Relaxed structures from a DFT study of these cases:
- Ti (P63/mmc)
- pseudomorphic Ti on Ag(100)

They can include metastable forms and reference structures, such as a clean host or a free molecule. Learned potentials proposed many of the starting structures, and made any amorphous part.

Whole layers (Ag9Ti, net moment 2.1 μB), relaxed in r2SCAN+rVV10 with the first 2 atoms held:
10
Lattice="2.8829 0 0 0 2.8829 0 0 0 38.3" pbc="T T F"
Ag 0 0 2
Ag 1.441 1.441 4.039
Ag 0 0 6.085
Ag 1.441 1.441 8.132
Ag 0 0 10.173
Ag 1.441 1.441 12.216
Ag 0 0 14.259
Ag 1.441 1.441 16.299
Ag 0 0 18.355
Ti 1.441 1.441 20.364

Whole layers (Ag9Ti, net moment 1.2 μB), relaxed in PBEsol with the first 2 atoms held:
10
Lattice="2.8668 0 0 0 2.8668 0 0 0 38.0859" pbc="T T F"
Ag 0 0 1.989
Ag 1.433 1.433 4.016
Ag 0 0 6.049
Ag 1.433 1.433 8.082
Ag 0 0 10.111
Ag 1.433 1.433 12.142
Ag 0 0 14.172
Ag 1.433 1.433 16.198
Ag 0 0 18.238
Ti 1.433 1.433 20.222

Whole layers (Ag9Ti, net moment 1.4 μB), relaxed in rev-vdW-DF2 with the first 2 atoms held:
10
Lattice="2.9051 0 0 0 2.9051 0 0 0 38.5961" pbc="T T F"
Ag 0 0 2.015
Ag 1.453 1.453 4.07
Ag 0 0 6.131
Ag 1.453 1.453 8.193
Ag 0 0 10.249
Ag 1.452 1.452 12.309
Ag 2.905 2.905 14.367
Ag 1.452 1.452 16.421
Ag 2.905 2.905 18.491
Ti 1.452 1.452 20.486

Whole layers (Ag9Ti, net moment 1.9 μB), relaxed in RPBE with the first 2 atoms held:
10
Lattice="2.9775 0 0 0 2.9775 0 0 0 39.5578" pbc="T T F"
Ag 0 0 2.066
Ag 1.489 1.489 4.171
Ag 0 0 6.283
Ag 1.489 1.489 8.396
Ag 0 0 10.504
Ag 1.489 1.489 12.613
Ag 0 0 14.724
Ag 1.489 1.489 16.83
Ag 0 0 18.953
Ti 1.489 1.489 20.951

Whole layers (Ag9Ti2, net moment 0.5 μB), relaxed in r2SCAN+rVV10 with the first 2 atoms held:
11
Lattice="2.8829 0 0 0 2.8829 0 0 0 38.3" pbc="T T F"
Ag 0 0 2
Ag 1.441 1.441 4.039
Ag 0 0 6.084
Ag 1.442 1.442 8.129
Ag 0.001 0.001 10.168
Ag 1.443 1.443 12.21
Ag 0.002 0.002 14.251
Ag 1.444 1.444 16.29
Ag 0.002 0.002 18.346
Ti 1.444 1.444 20.455
Ti 0.002 0.002 22.328

Whole layers (Ag9Ti2, net moment 0.4 μB), relaxed in PBEsol with the first 2 atoms held:
11
Lattice="2.8668 0 0 0 2.8668 0 0 0 38.0859" pbc="T T F"
Ag 0 0 1.989
Ag 1.433 1.433 4.016
Ag 0 0 6.048
Ag 1.433 1.433 8.08
Ag 0 0 10.108
Ag 1.433 1.433 12.139
Ag 0 0 14.168
Ag 1.433 1.433 16.196
Ag 0 0 18.239
Ti 1.433 1.433 20.318
Ti 0 0 22.148

Whole layers (Ag9Ti2, net moment 0.4 μB), relaxed in rev-vdW-DF2 with the first 2 atoms held:
11
Lattice="2.9051 0 0 0 2.9051 0 0 0 38.5961" pbc="T T F"
Ag 0 0 2.015
Ag 1.453 1.453 4.07
Ag 0 0 6.13
Ag 1.453 1.453 8.191
Ag 0.001 0.001 10.246
Ag 1.454 1.454 12.305
Ag 0.002 0.002 14.361
Ag 1.454 1.454 16.418
Ag 0.002 0.002 18.493
Ti 1.455 1.455 20.575
Ti 0.002 0.002 22.398

Whole layers (Ag9Ti2, net moment 0.4 μB), relaxed in RPBE with the first 2 atoms held:
11
Lattice="2.9775 0 0 0 2.9775 0 0 0 39.5578" pbc="T T F"
Ag 0 0 2.066
Ag 1.489 1.489 4.171
Ag 0 0 6.283
Ag 1.49 1.49 8.395
Ag 0.001 0.001 10.502
Ag 1.49 1.49 12.613
Ag 0.002 0.002 14.72
Ag 1.491 1.491 16.83
Ag 0.002 0.002 18.957
Ti 1.491 1.491 21.076
Ti 0.002 0.002 22.906

Whole layers (Ag9Ti3, net moment 1.2 μB), relaxed in r2SCAN+rVV10 with the first 2 atoms held:
12
Lattice="2.8829 0 0 0 2.8829 0 0 0 38.3" pbc="T T F"
Ag 0 0 2
Ag 1.441 1.441 4.039
Ag 2.882 2.882 6.085
Ag 1.44 1.44 8.132
Ag 2.88 2.88 10.173
Ag 1.438 1.438 12.218
Ag 2.878 2.878 14.261
Ag 1.436 1.436 16.3
Ag 2.877 2.877 18.357
Ti 1.435 1.435 20.442
Ti 2.876 2.876 22.442
Ti 1.434 1.434 24.384

Whole layers (Ag9Ti3, net moment 0.7 μB), relaxed in PBEsol with the first 2 atoms held:
12
Lattice="2.8668 0 0 0 2.8668 0 0 0 38.0859" pbc="T T F"
Ag 0 0 1.989
Ag 1.433 1.433 4.016
Ag 0.001 0.001 6.048
Ag 1.435 1.435 8.08
Ag 0.003 0.003 10.108
Ag 1.437 1.437 12.139
Ag 0.005 0.005 14.169
Ag 1.439 1.439 16.195
Ag 0.007 0.007 18.238
Ti 1.441 1.441 20.297
Ti 0.008 0.008 22.259
Ti 1.442 1.442 24.149

Whole layers (Ag9Ti3, net moment 0.7 μB), relaxed in rev-vdW-DF2 with the first 2 atoms held:
12
Lattice="2.9051 0 0 0 2.9051 0 0 0 38.5961" pbc="T T F"
Ag 0 0 2.015
Ag 1.453 1.453 4.07
Ag 0 0 6.13
Ag 1.453 1.453 8.191
Ag 0 0 10.247
Ag 1.453 1.453 12.307
Ag 0 0 14.365
Ag 1.453 1.453 16.419
Ag 0 0 18.493
Ti 1.453 1.453 20.556
Ti 0 0 22.506
Ti 1.453 1.453 24.387

Whole layers (Ag9Ti3, net moment 0.8 μB), relaxed in RPBE with the first 2 atoms held:
12
Lattice="2.9775 0 0 0 2.9775 0 0 0 39.5578" pbc="T T F"
Ag 0 0 2.066
Ag 1.489 1.489 4.171
Ag 0 0 6.283
Ag 1.489 1.489 8.396
Ag 0 0 10.503
Ag 1.489 1.489 12.614
Ag 0 0 14.724
Ag 1.489 1.489 16.831
Ag 0.001 0.001 18.959
Ti 1.489 1.489 21.056
Ti 0.001 0.001 23.014
Ti 1.489 1.489 24.907

Whole layers (Ag9Ti, net moment 1.5 μB), relaxed in r2SCAN+rVV10 with the first 2 atoms held:
10
Lattice="2.8829 0 0 0 2.8829 0 0 0 38.3" pbc="T T F"
Ag 0 0 2
Ag 1.441 1.441 4.039
Ag 0 0 6.086
Ag 1.441 1.441 8.133
Ag 0 0 10.177
Ag 1.441 1.441 12.22
Ag 0 0 14.258
Ag 1.441 1.441 16.319
Ti 0 0 18.357
Ag 1.441 1.441 20.357

Whole layers (Ag9Ti), relaxed in PBEsol with the first 2 atoms held:
10
Lattice="2.8668 0 0 0 2.8668 0 0 0 38.0859" pbc="T T F"
Ag 0 0 1.989
Ag 1.433 1.433 4.016
Ag 0 0 6.049
Ag 1.433 1.433 8.082
Ag 0 0 10.114
Ag 1.433 1.433 12.146
Ag 0 0 14.175
Ag 1.433 1.433 16.222
Ti 0 0 18.229
Ag 1.433 1.433 20.206

Whole layers (Ag9Ti), relaxed in rev-vdW-DF2 with the first 2 atoms held:
10
Lattice="2.9051 0 0 0 2.9051 0 0 0 38.5961" pbc="T T F"
Ag 0 0 2.015
Ag 1.453 1.453 4.07
Ag 0 0 6.131
Ag 1.453 1.453 8.193
Ag 0 0 10.255
Ag 1.453 1.453 12.314
Ag 0 0 14.372
Ag 1.453 1.453 16.451
Ti 0 0 18.464
Ag 1.453 1.453 20.457

Whole layers (Ag9Ti, net moment 1.4 μB), relaxed in RPBE with the first 2 atoms held:
10
Lattice="2.9775 0 0 0 2.9775 0 0 0 39.5578" pbc="T T F"
Ag 0 0 2.066
Ag 1.489 1.489 4.171
Ag 0 0 6.283
Ag 1.489 1.489 8.396
Ag 0 0 10.508
Ag 1.489 1.489 12.617
Ag 0 0 14.725
Ag 1.489 1.489 16.857
Ti 0 0 18.893
Ag 1.489 1.489 20.905
